Relaxed structures from a DFT study of the reaction N-GaMe2* + H → N-GaMe* + CH4 (ligand's removal by a hydrogen atom; following N-H* + GaMe3 → N-GaMe2* + CH4; the grafted Ga is bonded to one N and one NH2 of the surface) on GaN(10-10), with one NH2 on each top Ga and one H on each top N

They can include metastable forms and reference structures, such as a clean host or a free molecule. Learned potentials proposed many of the starting structures, and made any amorphous part.

A slab (C2Ga49H42N60, net moment 1 μB), relaxed in r2SCAN+rVV10 with the first 72 atoms held:
153
Lattice="10.8451 0 0 -4.9375 9.0948 0 0 0 30" pbc="T T F"
H 2.153 0.94 6
H 4.947 2.454 6.001
H 7.739 3.969 6
H -0.313 5.485 6.001
H 2.476 7.003 6
H 5.271 8.517 6.001
H 4.32 0.944 6.148
H 7.113 2.458 6.148
H -0.94 3.975 6.149
H 1.854 5.49 6.149
H 4.644 7.007 6.148
H -3.407 8.523 6.148
N 1.445 0.383 6.471
N 4.237 1.899 6.471
N 7.03 3.414 6.471
N -1.023 4.93 6.472
N 1.769 6.446 6.472
N 4.561 7.962 6.471
H 8.385 1.216 7.479
H 0.332 2.733 7.479
H 3.125 4.248 7.479
H 5.918 5.764 7.479
H -2.135 7.279 7.479
H 0.656 8.796 7.479
Ga 1.394 0.711 8.309
Ga 4.186 2.227 8.309
Ga 6.979 3.743 8.309
Ga -1.074 5.258 8.309
Ga 1.718 6.775 8.31
Ga 4.51 8.29 8.309
N 8.537 0.934 8.448
N 0.484 2.45 8.448
N 3.276 3.966 8.448
N 6.068 5.481 8.448
N -1.985 6.997 8.448
N 0.807 8.513 8.448
Ga 6.809 0.778 9.312
N 3.084 0.95 9.274
Ga -1.244 2.294 9.312
N 5.876 2.466 9.274
Ga 1.548 3.81 9.312
N 8.668 3.982 9.274
Ga 4.341 5.326 9.312
N 0.615 5.498 9.275
Ga -3.712 6.841 9.312
N 3.407 7.013 9.274
Ga -0.92 8.357 9.312
N 6.199 8.529 9.274
N 7.122 0.198 11.127
Ga 2.79 1.514 11.105
N -0.93 1.714 11.127
Ga 5.582 3.03 11.106
N 1.862 3.23 11.127
Ga 8.374 4.546 11.106
N 4.654 4.745 11.127
Ga 0.321 6.062 11.106
N -3.399 6.261 11.127
Ga 3.113 7.577 11.106
N -0.607 7.777 11.128
Ga 5.905 9.093 11.105
Ga 5.421 0.001 12.048
N 1.697 0.198 12.031
Ga 8.213 1.517 12.047
N 4.489 1.714 12.031
Ga 0.16 3.033 12.048
N 7.282 3.229 12.032
Ga 2.952 4.549 12.048
N -0.771 4.745 12.031
Ga 5.745 6.064 12.048
N 2.021 6.261 12.031
Ga -2.309 7.58 12.048
N 4.813 7.777 12.031
Ga 1.383 0.756 13.86
N 8.518 0.955 13.878
Ga 4.187 2.272 13.865
N 0.462 2.471 13.875
Ga 6.986 3.796 13.859
N 3.258 3.985 13.876
Ga -1.074 5.307 13.864
N 6.052 5.504 13.874
Ga 1.716 6.824 13.866
N -2.004 7.019 13.875
Ga 4.508 8.337 13.865
N 0.788 8.537 13.881
Ga 6.824 0.753 14.808
N 3.086 0.95 14.774
Ga 9.61 2.271 14.805
N 5.897 2.471 14.772
Ga 1.552 3.792 14.791
N -2.163 3.986 14.785
Ga 4.351 5.308 14.789
N 0.625 5.504 14.787
Ga -3.703 6.822 14.8
N 3.418 7.017 14.788
Ga -0.914 8.333 14.804
N 6.207 8.533 14.79
Ga 10.83 0.014 16.613
N 7.137 0.179 16.64
Ga 2.74 1.535 16.597
N 9.91 1.711 16.631
Ga 5.598 3.078 16.594
N 1.844 3.239 16.621
Ga -2.473 4.563 16.605
N 4.659 4.759 16.618
Ga 0.314 6.069 16.613
N -3.391 6.262 16.62
Ga 3.115 7.576 16.616
N -0.606 7.763 16.631
N 4.523 1.652 17.254
N 1.707 0.165 17.488
N 7.311 3.195 17.486
Ga 2.977 4.511 17.546
N -0.757 4.713 17.488
N 2.036 6.219 17.485
N 4.839 7.737 17.487
Ga 8.229 1.473 17.608
Ga 0.169 2.993 17.605
Ga 5.784 6.026 17.597
Ga -2.285 7.548 17.596
Ga 0.493 9.077 17.559
H 1.539 0.55 18.425
H 7.071 3.562 18.416
H -0.987 5.05 18.428
H 1.888 6.549 18.444
H 4.681 8.039 18.45
N 0.585 2.36 19.326
N 6.156 5.311 19.294
N -1.984 6.902 19.335
N 8.627 0.948 19.371
N 3.305 3.991 19.372
N 0.672 8.673 19.381
H 4.293 3.763 19.481
H -0.167 1.734 19.623
H 2.77 3.149 19.591
H 7.104 5.559 19.576
H 8.292 0.041 19.68
H -1.03 7.019 19.662
H 6.316 0.152 19.828
H -0.188 8.832 19.896
H 0.623 3.096 20.024
H 5.538 5.654 20.023
H 3.485 6.732 20.034
H 8.383 1.617 20.093
H 0.433 5.377 20.071
H -2.584 7.295 20.053
Ga 2.933 5.445 20.818
C 0.962 5.431 21.027
H 0.633 6.351 21.515
H 0.624 4.595 21.647
H 5.076 4.692 22.094
C 4.026 4.85 22.352
H 3.639 3.908 22.75
H 3.994 5.583 23.161

A slab (C2Ga49H42N60, net moment 1 μB), relaxed in r2SCAN+rVV10 with the first 72 atoms held:
153
Lattice="10.8451 0 0 -4.9375 9.0948 0 0 0 30" pbc="T T F"
H 2.153 0.94 6
H 4.947 2.454 6.001
H 7.739 3.969 6
H -0.313 5.485 6.001
H 2.476 7.003 6
H 5.271 8.517 6.001
H 4.32 0.944 6.148
H 7.113 2.458 6.148
H -0.94 3.975 6.149
H 1.854 5.49 6.149
H 4.644 7.007 6.148
H -3.407 8.523 6.148
N 1.445 0.383 6.471
N 4.237 1.899 6.471
N 7.03 3.414 6.471
N -1.023 4.93 6.472
N 1.769 6.446 6.472
N 4.561 7.962 6.471
H 8.385 1.216 7.479
H 0.332 2.733 7.479
H 3.125 4.248 7.479
H 5.918 5.764 7.479
H -2.135 7.279 7.479
H 0.656 8.796 7.479
Ga 1.394 0.711 8.309
Ga 4.186 2.227 8.309
Ga 6.979 3.743 8.309
Ga -1.074 5.258 8.309
Ga 1.718 6.775 8.31
Ga 4.51 8.29 8.309
N 8.537 0.934 8.448
N 0.484 2.45 8.448
N 3.276 3.966 8.448
N 6.068 5.481 8.448
N -1.985 6.997 8.448
N 0.807 8.513 8.448
Ga 6.809 0.778 9.312
N 3.084 0.95 9.274
Ga -1.244 2.294 9.312
N 5.876 2.466 9.274
Ga 1.548 3.81 9.312
N 8.668 3.982 9.274
Ga 4.341 5.326 9.312
N 0.615 5.498 9.275
Ga -3.712 6.841 9.312
N 3.407 7.013 9.274
Ga -0.92 8.357 9.312
N 6.199 8.529 9.274
N 7.122 0.198 11.127
Ga 2.79 1.514 11.105
N -0.93 1.714 11.127
Ga 5.582 3.03 11.106
N 1.862 3.23 11.127
Ga 8.374 4.546 11.106
N 4.654 4.745 11.127
Ga 0.321 6.062 11.106
N -3.399 6.261 11.127
Ga 3.113 7.577 11.106
N -0.607 7.777 11.128
Ga 5.905 9.093 11.105
Ga 5.421 0.001 12.048
N 1.697 0.198 12.031
Ga 8.213 1.517 12.047
N 4.489 1.714 12.031
Ga 0.16 3.033 12.048
N 7.282 3.229 12.032
Ga 2.952 4.549 12.048
N -0.771 4.745 12.031
Ga 5.745 6.064 12.048
N 2.021 6.261 12.031
Ga -2.309 7.58 12.048
N 4.813 7.777 12.031
Ga 1.384 0.757 13.859
N 8.517 0.955 13.877
Ga 4.187 2.272 13.863
N 0.463 2.471 13.876
Ga 6.985 3.795 13.86
N 3.258 3.986 13.875
Ga -1.074 5.307 13.864
N 6.05 5.503 13.875
Ga 1.716 6.824 13.867
N -2.003 7.019 13.874
Ga 4.507 8.337 13.865
N 0.788 8.537 13.881
Ga 6.824 0.754 14.809
N 3.089 0.95 14.773
Ga 9.61 2.272 14.804
N 5.895 2.47 14.773
Ga 1.554 3.792 14.793
N -2.162 3.986 14.782
Ga 4.349 5.308 14.792
N 0.626 5.503 14.789
Ga -3.702 6.821 14.799
N 3.416 7.019 14.794
Ga -0.913 8.332 14.804
N 6.207 8.531 14.785
Ga 10.834 0.016 16.604
N 7.137 0.184 16.643
Ga 2.742 1.533 16.596
N 9.909 1.709 16.628
Ga 5.592 3.078 16.593
N 1.851 3.24 16.622
Ga -2.472 4.564 16.602
N 4.651 4.76 16.622
Ga 0.313 6.067 16.614
N -3.391 6.262 16.619
Ga 3.111 7.581 16.62
N -0.606 7.762 16.629
N 4.525 1.646 17.266
N 1.708 0.163 17.48
N 7.305 3.203 17.474
N -0.755 4.708 17.49
N 2.036 6.222 17.5
N 4.841 7.742 17.489
Ga 8.225 1.488 17.607
Ga 0.174 2.985 17.607
Ga 2.972 4.512 17.564
Ga 5.787 6.022 17.592
Ga -2.285 7.551 17.597
Ga 0.497 9.068 17.571
H 1.527 0.566 18.41
H 7.067 3.573 18.404
H -0.982 5.036 18.433
H 1.829 6.558 18.447
H 4.707 8.055 18.451
N 0.618 2.297 19.297
N 6.153 5.29 19.283
N -2.009 6.909 19.34
N 8.606 1.104 19.401
N 3.315 3.956 19.379
N 0.733 8.569 19.361
H 2.869 3.05 19.529
H 4.318 3.801 19.48
H -0.197 1.775 19.629
H 7.084 5.571 19.589
H -1.049 6.985 19.663
H 3.379 7.224 19.746
H 8.463 0.177 19.782
H 1.5 9.082 19.784
H -0.082 8.761 19.935
H 0.779 3.018 19.993
H 0.426 5.316 20.037
H 5.512 5.559 20.021
H 8.239 1.767 20.074
H -2.584 7.344 20.053
C 3.547 6.917 20.782
H 4.6 7.07 21.026
Ga 2.801 5.083 21.084
C 0.816 5.197 21.052
H 2.963 7.595 21.412
H 0.296 4.355 21.515
H 0.526 6.096 21.603
H 3.498 4.206 22.177

A slab (CGa49H38N60, net moment 1 μB), relaxed in r2SCAN+rVV10 with the first 72 atoms held:
148
Lattice="10.8451 0 0 -4.9375 9.0948 0 0 0 30" pbc="T T F"
H 2.153 0.94 6
H 4.947 2.454 6.001
H 7.739 3.969 6
H -0.313 5.485 6.001
H 2.476 7.003 6
H 5.271 8.517 6.001
H 4.32 0.944 6.148
H 7.113 2.458 6.148
H -0.94 3.975 6.149
H 1.854 5.49 6.149
H 4.644 7.007 6.148
H -3.407 8.523 6.148
N 1.445 0.383 6.471
N 4.237 1.899 6.471
N 7.03 3.414 6.471
N -1.023 4.93 6.472
N 1.769 6.446 6.472
N 4.561 7.962 6.471
H 8.385 1.216 7.479
H 0.332 2.733 7.479
H 3.125 4.248 7.479
H 5.918 5.764 7.479
H -2.135 7.279 7.479
H 0.656 8.796 7.479
Ga 1.394 0.711 8.309
Ga 4.186 2.227 8.309
Ga 6.979 3.743 8.309
Ga -1.074 5.258 8.309
Ga 1.718 6.775 8.31
Ga 4.51 8.29 8.309
N 8.537 0.934 8.448
N 0.484 2.45 8.448
N 3.276 3.966 8.448
N 6.068 5.481 8.448
N -1.985 6.997 8.448
N 0.807 8.513 8.448
Ga 6.809 0.778 9.312
N 3.084 0.95 9.274
Ga -1.244 2.294 9.312
N 5.876 2.466 9.274
Ga 1.548 3.81 9.312
N 8.668 3.982 9.274
Ga 4.341 5.326 9.312
N 0.615 5.498 9.275
Ga -3.712 6.841 9.312
N 3.407 7.013 9.274
Ga -0.92 8.357 9.312
N 6.199 8.529 9.274
N 7.122 0.198 11.127
Ga 2.79 1.514 11.105
N -0.93 1.714 11.127
Ga 5.582 3.03 11.106
N 1.862 3.23 11.127
Ga 8.374 4.546 11.106
N 4.654 4.745 11.127
Ga 0.321 6.062 11.106
N -3.399 6.261 11.127
Ga 3.113 7.577 11.106
N -0.607 7.777 11.128
Ga 5.905 9.093 11.105
Ga 5.421 0.001 12.048
N 1.697 0.198 12.031
Ga 8.213 1.517 12.047
N 4.489 1.714 12.031
Ga 0.16 3.033 12.048
N 7.282 3.229 12.032
Ga 2.952 4.549 12.048
N -0.771 4.745 12.031
Ga 5.745 6.064 12.048
N 2.021 6.261 12.031
Ga -2.309 7.58 12.048
N 4.813 7.777 12.031
Ga 1.409 0.758 13.88
N 8.517 0.952 13.885
Ga 4.179 2.27 13.86
N 0.464 2.461 13.877
Ga 6.984 3.789 13.853
N 3.246 3.982 13.874
Ga -1.071 5.313 13.854
N 6.051 5.5 13.881
Ga 1.713 6.825 13.858
N -2.007 7.026 13.896
Ga 4.516 8.341 13.861
N 0.779 8.532 13.886
Ga 6.815 0.747 14.796
N 3.104 0.976 14.848
Ga 9.614 2.264 14.794
N 5.89 2.461 14.766
Ga 1.544 3.782 14.784
N -2.156 3.984 14.774
Ga 4.337 5.311 14.758
N 0.624 5.508 14.794
Ga 7.136 6.818 14.803
N 3.418 7.027 14.791
Ga -0.918 8.353 14.818
N -4.629 8.531 14.809
N 7.107 0.199 16.646
N -0.915 1.69 16.639
Ga 5.576 3.027 16.559
N 1.836 3.217 16.627
Ga -2.46 4.573 16.574
N 4.612 4.724 16.586
Ga 0.294 6.122 16.595
Ga 3.111 7.611 16.604
Ga -4.926 9.088 16.63
Ga 2.848 1.561 16.695
N 7.418 6.247 16.661
N -0.624 7.824 16.669
N 7.326 3.194 17.417
N 1.732 0.181 17.533
Ga 2.9 4.564 17.465
N -0.753 4.74 17.48
N 2.02 6.267 17.472
N 4.843 7.709 17.541
Ga 8.243 1.469 17.556
Ga 0.149 3.014 17.57
Ga 5.726 5.961 17.554
Ga -2.295 7.534 17.613
Ga 5.428 0.032 17.651
N 4.551 1.823 17.699
H 7.201 3.466 18.388
H -0.997 5.083 18.416
H 1.786 6.589 18.417
H 1.571 0.459 18.502
H 4.621 8.09 18.469
N 8.546 0.92 19.346
N 3.049 3.962 19.322
N 5.74 4.885 19.264
N 0.849 8.327 19.342
N 0.506 2.674 19.418
Ga 4.696 2.921 19.35
N -2.048 6.824 19.352
H 2.178 3.409 19.506
H 6.691 4.88 19.643
H 1.816 8.462 19.627
H 0.397 1.716 19.734
H -1.135 7.075 19.726
H 9.241 1.514 19.789
H 7.713 1.005 19.92
H -0.065 3.244 20.037
H 3.057 4.724 19.996
H 5.219 5.399 19.978
H -2.737 7.132 20.034
H 0.288 8.704 20.099
C 5.194 2.214 21.109
H 6.219 1.848 21.162
H 4.523 1.397 21.387
H 5.078 3.014 21.847
